Relaxed point defects in HfTi2AlN (Cmcm)

Each is one defect in a periodic cell, named by the atoms that it adds and removes. Nearby atoms may have rearranged, and its site needn't be the most stable one. Unless it was free, the lattice is the bulk crystal's, which may come from another functional.

One Ti vacancy (Al12Hf12N12Ti23), relaxed in r2SCAN:
59
Lattice="-9.37 0 0 0 -10.7821 0 4.685 5.3911 8.7624" pbc="T T T"
N -6.244 0.009 0.013
N -3.126 0.009 0.013
N 0 -0.015 0.001
Ti -6.252 -6.727 0.265
Ti -3.118 -6.727 0.265
Ti -7.803 -1.369 0.278
Ti -4.685 -1.36 0.294
Ti -1.567 -1.369 0.278
Hf -7.821 -5.017 2.147
Hf -1.549 -5.017 2.147
Al -7.913 -8.006 2.161
Al -4.685 -8.011 2.176
Al -1.457 -8.006 2.161
Hf -4.685 -4.967 2.188
Al 0 -2.66 2.185
Al -6.265 -2.627 2.201
Al -3.105 -2.627 2.201
Hf -6.262 0.44 2.202
Hf -3.107 0.44 2.202
Hf 0 0.357 2.199
Ti -6.261 -6.769 4.069
Ti -3.109 -6.769 4.069
Ti 0 -6.742 4.145
Ti -4.685 -1.368 4.105
Ti -1.568 -1.365 4.11
Ti 1.568 -1.365 4.11
N -4.685 -5.414 4.363
N -1.558 -5.398 4.383
N 1.558 -5.398 4.383
N -6.241 -0.001 4.4
N -3.129 -0.001 4.4
N 0 -0.004 4.39
Ti -6.249 -4.049 4.649
Ti -3.121 -4.049 4.649
Ti 0 -4.032 4.662
Ti -4.685 1.357 4.661
Ti -1.554 1.354 4.679
Ti 1.554 1.354 4.679
Al -4.685 -2.786 6.538
Hf -4.685 -5.806 6.558
Hf -1.57 -5.806 6.579
Hf 1.57 -5.806 6.579
Al -1.578 -2.763 6.58
Al 1.578 -2.763 6.58
Hf -3.119 -0.429 6.606
Hf 0 -0.414 6.579
Hf 3.119 -0.429 6.606
Al -3.138 2.63 6.566
Al 0 2.64 6.567
Al 3.138 2.63 6.566
Ti -3.125 -4.064 8.453
Ti 3.125 -4.064 8.453
Ti 0 -4.024 8.476
Ti -4.685 1.274 8.491
Ti -1.53 1.423 8.483
Ti 1.53 1.423 8.483
N -3.053 0.06 8.745
N 3.053 0.06 8.745
N 0 0.025 8.761

One Hf vacancy (Al12Hf11N12Ti24), relaxed in r2SCAN:
59
Lattice="-9.37 0 0 0 -10.7821 0 4.685 5.3911 8.7624" pbc="T T T"
N -4.685 -5.399 0.025
N -6.29 0.005 0.025
N -3.08 0.005 0.025
Ti 0 -6.732 0.248
Ti -6.266 -6.759 0.311
Ti -3.104 -6.759 0.311
Ti -7.859 -1.351 0.287
Ti -4.685 -1.358 0.286
Ti -1.511 -1.351 0.287
Al -7.939 -8.11 2.191
Al -1.431 -8.11 2.191
Al -4.685 -8.015 2.191
Hf -7.818 -4.993 2.191
Hf -4.685 -4.956 2.191
Hf -1.552 -4.993 2.191
Al -6.292 -2.613 2.191
Al -3.078 -2.613 2.191
Al 0 -2.641 2.191
Hf -6.192 0.421 2.191
Hf -3.178 0.421 2.191
Ti -6.266 -6.759 4.07
Ti -3.104 -6.759 4.07
Ti 0 -6.732 4.133
Ti -4.685 -1.358 4.096
Ti -1.511 -1.351 4.094
Ti 1.511 -1.351 4.094
N -4.685 -5.399 4.357
N -1.562 -5.388 4.387
N 1.562 -5.388 4.387
N -6.29 0.005 4.356
N -3.08 0.005 4.356
N 0 -0.023 4.442
Ti -1.5 1.354 4.646
Ti 1.5 1.354 4.646
Ti -6.253 -4.029 4.66
Ti -3.117 -4.029 4.66
Ti 0 -4.014 4.671
Ti -4.685 1.36 4.653
Hf -4.685 -5.824 6.519
Hf -1.563 -5.793 6.588
Hf 1.563 -5.793 6.588
Al -4.685 -2.761 6.562
Al -1.582 -2.764 6.584
Al 1.582 -2.764 6.584
Hf -3.122 -0.402 6.556
Hf 0 -0.433 6.624
Hf 3.122 -0.402 6.556
Al -3.103 2.627 6.56
Al 0 2.631 6.582
Al 3.103 2.627 6.56
Ti -3.185 -4.038 8.497
Ti 0 -4.031 8.49
Ti 3.185 -4.038 8.497
Ti -4.685 1.377 8.472
Ti -1.568 1.362 8.484
Ti 1.568 1.362 8.484
N -4.685 -5.414 8.701
N -3.123 0.003 8.757
N 3.123 0.003 8.757

One N vacancy (Al12Hf12N11Ti24), relaxed in r2SCAN:
59
Lattice="-9.37 0 0 0 -10.7821 0 4.685 5.3911 8.7624" pbc="T T T"
N -7.812 -5.391 0
N -4.685 -5.391 0
N -1.558 -5.391 0
N -6.209 0 0
N -3.161 0 0
Ti -6.254 -6.758 0.274
Ti -3.116 -6.758 0.274
Ti 0 -6.766 0.278
Ti -7.718 -1.392 0.283
Ti -4.685 -1.362 0.28
Ti -1.652 -1.392 0.283
Al -7.812 -8.016 2.199
Al -4.685 -8.023 2.195
Al -1.558 -8.016 2.199
Hf -7.814 -4.97 2.194
Hf -4.685 -4.998 2.198
Hf -1.556 -4.97 2.194
Al -6.236 -2.634 2.199
Al -3.134 -2.634 2.199
Al 0 -2.606 2.158
Hf -6.26 0.404 2.188
Hf -3.11 0.404 2.188
Hf 0 0.391 2.153
Ti 0 -6.752 4.106
Ti -6.24 -6.748 4.119
Ti -3.13 -6.748 4.119
Ti -4.685 -1.364 4.108
Ti -1.566 -1.375 4.108
Ti 1.566 -1.375 4.108
N -4.685 -5.381 4.41
N -1.565 -5.386 4.385
N 1.565 -5.386 4.385
N -6.25 -0.005 4.377
N -3.12 -0.005 4.377
N 0 -0.01 4.352
Ti -1.555 1.357 4.643
Ti 1.555 1.357 4.643
Ti -6.251 -4.016 4.654
Ti -3.119 -4.016 4.654
Ti 0 -4.027 4.655
Ti -4.685 1.361 4.656
Hf -4.685 -5.782 6.61
Hf -1.575 -5.795 6.574
Hf 1.575 -5.795 6.574
Al -4.685 -2.786 6.604
Al -1.551 -2.757 6.563
Al 1.551 -2.757 6.563
Hf -3.129 -0.421 6.569
Hf 0 -0.393 6.564
Hf 3.129 -0.421 6.569
Al -3.127 2.625 6.563
Al 0 2.632 6.568
Al 3.127 2.625 6.563
Ti -3.033 -3.999 8.48
Ti 0 -4.029 8.483
Ti 3.033 -3.999 8.48
Ti -4.685 1.375 8.485
Ti -1.569 1.367 8.488
Ti 1.569 1.367 8.488
